Relaxed point defects in Ta6Al7 (R-3m)

Each is one defect in a periodic cell, named by the atoms that it adds and removes. Nearby atoms may have rearranged, and its site needn't be the most stable one. Unless it was free, the lattice is the bulk crystal's, which may come from another functional.

One interstitial He atom (Al28HeTa24), relaxed in r2SCAN with the lattice free:
53
Lattice="-5.1337 8.8986 0.001 15.4069 -8.8952 -0.0019 25.6791 -14.8258 -9.2439" pbc="T T T"
He 35.003 -16.526 -9.223
Al 30.792 -14.841 -9.223
Al 25.859 -14.575 -9.221
Al 23.163 -10.436 -9.22
Al 28.268 -10.403 -9.221
Ta 33.098 -16.389 -8.668
Ta 30.854 -11.906 -8.716
Ta 25.708 -11.83 -8.697
Ta 23.037 -7.426 -8.684
Al 23.146 -11.914 -7.051
Al 21.84 -9.646 -7.056
Al 16.728 -5.206 -7.074
Al 19.28 -5.219 -7.082
Al 30.809 -16.349 -7.037
Al 27.02 -14.083 -7.001
Al 29.537 -14.084 -7.048
Al 28.28 -11.888 -7.043
Al 24.43 -9.66 -7.036
Al 26.959 -9.654 -7.035
Al 19.302 -9.64 -7.045
Al 20.636 -7.418 -6.976
Ta 28.288 -16.33 -5.88
Ta 20.587 -11.883 -5.881
Ta 25.707 -11.889 -5.87
Ta 18.002 -7.435 -5.906
Ta 25.698 -14.837 -4.621
Ta 23.134 -10.41 -4.615
Ta 15.441 -8.915 -4.58
Ta 20.557 -8.922 -4.587
Ta 15.43 -5.928 -4.628
Ta 12.884 -4.458 -4.571
Ta 17.997 -4.459 -4.604
Ta 12.872 -1.5 -4.595
Ta 20.555 -11.865 -3.32
Ta 12.854 -7.419 -3.321
Ta 17.989 -7.433 -3.331
Ta 10.292 -2.984 -3.293
Al 15.433 -7.393 -2.2
Al 11.577 -5.245 -2.163
Al 14.174 -5.214 -2.153
Al 16.705 -5.205 -2.157
Al 7.733 -2.961 -2.154
Al 8.99 -0.694 -2.223
Al 5.152 1.471 -2.163
Al 3.892 3.664 -2.164
Al 19.248 -9.664 -2.15
Al 12.86 -2.973 -2.124
Al 6.459 -0.766 -2.143
Al 11.572 -0.769 -2.117
Ta 10.397 -3.282 -0.533
Ta 7.783 1.381 -0.515
Ta 2.634 1.492 -0.502
Ta -0.006 5.911 -0.483

One interstitial O atom (Al35OTa30), relaxed in r2SCAN with the lattice free:
66
Lattice="0.0108 2.969 -9.2376 -0.0004 -11.8589 9.243 -12.7999 1.5081 -18.4527" pbc="T T T"
Ta -12.79 1.518 -23.057
Ta -10.214 2.943 -21.835
Al -11.502 0.745 -20.613
O -11.716 -2.643 -17.969
Ta -10.18 0.171 -17.959
Al -11.497 -6.635 -16.294
Al -8.921 -2.205 -16.276
Al -7.66 -0.004 -16.312
Al -6.37 2.244 -16.3
Al -10.187 -4.473 -16.239
Al -11.522 -2.207 -16.187
Ta -10.239 0.019 -15.154
Ta -10.215 -5.927 -13.856
Ta -7.648 1.478 -13.875
Ta -10.23 -2.957 -13.837
Ta -7.663 -1.475 -13.826
Ta -7.665 -4.431 -12.561
Ta -5.097 0.011 -12.569
Al -11.483 -6.7 -11.472
Al -8.926 -6.681 -11.456
Al -12.782 -8.844 -11.386
Al -10.221 -4.431 -11.39
Al -8.967 -2.225 -11.391
Al -6.369 -2.215 -11.389
Al -7.67 0.028 -11.403
Al -3.821 2.235 -11.395
Ta -10.232 -8.88 -9.754
Ta -7.711 -4.43 -9.748
Ta -5.138 0.011 -9.745
Al -10.04 -6.025 -9.261
Al -5.117 -5.905 -9.225
Al -7.664 -1.454 -9.229
Al -2.551 -1.462 -9.216
Ta -7.634 -7.387 -8.698
Ta -5.106 -2.937 -8.706
Ta -2.568 1.508 -8.728
Al -8.959 -9.619 -7.061
Al -5.109 -7.415 -7.066
Al -6.41 -5.17 -7.057
Al -3.821 -5.166 -7.054
Al -2.56 -2.978 -7.054
Al -3.863 -0.724 -7.06
Al 0.004 1.464 -7.075
Al -1.299 -0.725 -6.989
Ta -7.644 -7.415 -5.866
Ta -5.119 -2.956 -5.886
Ta -5.11 -8.868 -4.593
Ta -5.11 -5.911 -4.621
Ta -2.558 -4.449 -4.578
Ta -2.59 -1.486 -4.624
Ta -2.551 -7.387 -3.327
Ta 0.003 -2.959 -3.314
Al -6.408 -9.635 -2.16
Al -5.119 -7.379 -2.15
Al -2.566 -2.931 -2.155
Al -1.305 -0.723 -2.195
Al -3.849 -5.187 -2.147
Al -1.239 -5.185 -2.143
Ta -0.174 -2.825 -0.552
Ta -2.584 -7.39 -0.501
Al -0.005 -8.871 -0.002
Ta -0.095 -5.975 0.545
Al -1.304 -8.149 2.177
Ta -2.576 -10.368 3.364
Ta -0.004 -5.951 3.351
Ta -0.003 -8.91 4.591

One interstitial B atom (Al35BTa30), relaxed in r2SCAN with the lattice free:
66
Lattice="0.0506 2.9724 -9.2479 -0.1039 -11.8344 9.2655 -12.9496 -1.5908 18.5323" pbc="T T T"
Ta -0.057 0.128 -4.638
Ta -2.862 1.253 -3.248
Al -1.327 -0.788 -2.161
Al -0.001 0.002 -0.054
Al -2.573 -4.477 0.011
Ta -2.57 -1.519 0.522
Al -1.309 -8.117 2.145
Al -2.593 -5.967 2.21
Al -3.89 -3.742 2.208
Al -1.292 -3.686 2.179
Al -5.158 -1.562 2.223
Al -6.438 0.674 2.202
Ta -2.579 -1.522 3.341
Ta -2.574 -7.576 4.634
Ta -2.615 -4.517 4.646
Ta -5.226 -3.048 4.739
Ta -5.178 -0.062 4.656
B -1.351 -9.628 5.092
Ta -5.22 -6.003 5.933
Ta -7.751 -1.538 5.935
Al -0.12 -10.335 7.019
Al -1.346 -8.215 7.03
Al -3.961 -8.23 7.128
Al -2.608 -6 7.052
Al -6.518 -3.794 7.144
Al -9.055 0.671 7.106
Al -3.947 -3.881 7.18
Al -5.287 -1.545 7.195
Ta -2.685 -10.408 8.797
Ta -5.2 -6.007 8.763
Ta -7.753 -1.55 8.761
Al -7.78 -7.456 9.284
Al -5.204 -3.055 9.31
Al -10.329 -3.01 9.277
Ta -5.225 -8.93 9.823
Ta -7.764 -4.496 9.801
Ta -10.306 -0.066 9.773
Al -3.92 -11.156 11.449
Al -7.781 -8.961 11.447
Al -9.063 -6.709 11.424
Al -10.335 -4.509 11.417
Al -9.029 -2.276 11.44
Al -12.872 -0.097 11.401
Al -6.471 -6.728 11.453
Al -11.642 -2.277 11.453
Ta -5.206 -8.969 12.628
Ta -7.794 -4.512 12.618
Ta -7.828 -10.446 13.934
Ta -7.789 -7.488 13.887
Ta -10.217 -5.901 13.877
Ta -10.374 -3.012 13.87
Ta -10.376 -8.936 15.18
Ta -12.94 -4.529 15.181
Al -11.655 -2.294 16.298
Al -6.555 -11.166 16.377
Al -7.838 -8.935 16.368
Al -11.679 -6.751 16.411
Al -9.082 -6.735 16.371
Al -10.381 -4.486 16.362
Ta -10.387 -8.952 18.005
Ta -12.938 -4.546 18.01
Ta -12.967 -7.481 19.009
Al -11.636 -9.668 20.566
Ta -10.403 -11.907 21.859
Ta -12.95 -7.47 21.86
Ta -12.592 -10.219 23.085

One interstitial C atom (Al35CTa30), relaxed in r2SCAN with the lattice free:
66
Lattice="0.008 2.943 -9.2701 -0.057 -11.787 9.2652 -12.8377 -1.535 18.5307" pbc="T T T"
Ta -0.124 0.195 -4.602
Ta -2.681 1.372 -3.266
Al -1.318 -0.755 -2.164
Al -2.596 -4.438 0.016
Al -5.139 -0.045 0.012
Ta -2.567 -1.492 0.504
Al -1.315 -8.09 2.108
Al -2.585 -5.951 2.218
Al -3.919 -3.759 2.172
Al -1.299 -3.677 2.185
Al -5.198 -1.547 2.154
Al -6.434 0.702 2.177
Ta -2.725 -1.589 3.289
C -1.384 -9.625 4.596
Ta -2.587 -4.483 4.62
Ta -5.137 -0.012 4.617
Ta -2.503 -7.617 4.654
Ta -5.172 -2.974 4.676
Ta -5.169 -5.944 5.924
Ta -7.711 -1.506 5.942
Al -3.897 -8.163 7.114
Al -2.585 -5.927 7.059
Al -3.875 -3.768 7.12
Al -6.45 -3.739 7.117
Al -5.175 -1.501 7.131
Al -9.002 0.706 7.125
Al -1.275 -8.106 7.18
Ta -2.622 -10.34 8.787
Ta -5.16 -5.947 8.755
Ta -7.691 -1.505 8.764
Al -7.725 -7.403 9.287
Al -10.261 -2.959 9.306
Ta -5.171 -8.865 9.818
Ta -7.698 -4.441 9.807
Ta -10.242 -0.021 9.803
Al -3.876 -11.096 11.434
Al -12.819 -0.067 11.392
Al -7.739 -8.897 11.462
Al -9.011 -6.652 11.451
Al -6.439 -6.681 11.473
Al -10.279 -4.458 11.456
Al -11.585 -2.233 11.491
Al -8.978 -2.225 11.467
Ta -5.161 -8.915 12.634
Ta -7.728 -4.451 12.641
Ta -7.771 -10.372 13.941
Ta -7.726 -7.433 13.921
Ta -10.152 -5.859 13.948
Ta -10.308 -2.956 13.897
Ta -10.287 -8.855 15.204
Ta -12.842 -4.467 15.201
Al -11.555 -2.241 16.321
Al -6.453 -11.092 16.383
Al -7.733 -8.858 16.388
Al -8.976 -6.662 16.417
Al -10.282 -4.417 16.405
Al -11.563 -6.668 16.462
Ta -10.29 -8.878 18.044
Ta -12.84 -4.477 18.039
Al -12.828 -1.555 18.52
Ta -12.84 -7.399 19.079
Al -11.546 -9.593 20.625
Ta -10.316 -11.813 21.894
Ta -12.859 -7.408 21.896
Ta -12.504 -10.148 23.167
Al -12.859 -11.808 25.703

One interstitial N atom (Al35NTa30), relaxed in r2SCAN with the lattice free:
66
Lattice="0.0147 2.9459 -9.282 -0.0589 -11.7841 9.2819 -12.8369 -1.5365 18.5641" pbc="T T T"
Ta -0.131 0.171 -4.647
Ta -2.685 1.368 -3.301
Al -1.317 -0.756 -2.201
Ta -2.571 -1.493 0.466
Al -1.312 -8.075 2.041
Al -5.182 -1.54 2.136
Al -2.591 -5.942 2.189
Al -3.91 -3.744 2.156
Al -1.299 -3.678 2.155
Al -6.429 0.704 2.152
Ta -2.681 -1.563 3.259
N -1.425 -9.636 4.632
Ta -2.523 -7.606 4.631
Ta -2.588 -4.492 4.601
Ta -5.135 -0.015 4.601
Ta -5.151 -2.967 4.659
Ta -5.166 -5.944 5.903
Ta -7.706 -1.504 5.914
Al -2.591 -5.928 7.043
Al -3.897 -8.161 7.099
Al -3.879 -3.77 7.105
Al -6.45 -3.739 7.088
Al -5.18 -1.501 7.115
Al -9.002 0.706 7.099
Al -1.277 -8.102 7.19
Ta -5.159 -5.941 8.739
Ta -7.695 -1.504 8.743
Ta -2.625 -10.339 8.762
Al -7.721 -7.397 9.268
Al -2.619 -7.378 9.274
Al -10.261 -2.963 9.28
Al -5.154 -2.99 9.266
Ta -5.177 -8.863 9.803
Ta -7.701 -4.439 9.788
Ta -10.24 -0.022 9.784
Al -12.804 -0.076 11.338
Al -3.878 -11.09 11.421
Al -7.738 -8.893 11.445
Al -9.009 -6.651 11.434
Al -10.274 -4.46 11.438
Al -8.979 -2.227 11.448
Al -6.436 -6.677 11.463
Al -11.583 -2.246 11.471
Ta -5.163 -8.907 12.623
Ta -7.728 -4.453 12.625
Ta -7.773 -10.363 13.931
Ta -7.732 -7.435 13.901
Ta -10.162 -5.864 13.928
Ta -10.316 -2.953 13.881
Ta -10.298 -8.854 15.189
Ta -12.849 -4.479 15.191
Al -11.56 -2.252 16.304
Al -6.457 -11.088 16.376
Al -7.741 -8.858 16.376
Al -11.563 -6.669 16.429
Al -8.98 -6.662 16.399
Al -10.282 -4.422 16.387
Ta -10.287 -8.874 18.031
Ta -12.84 -4.485 18.029
Al -12.816 -1.561 18.505
Ta -12.839 -7.403 19.081
Al -11.548 -9.595 20.63
Ta -10.327 -11.812 21.891
Ta -12.861 -7.418 21.897
Ta -12.555 -10.183 23.154
Al -12.855 -11.81 25.733
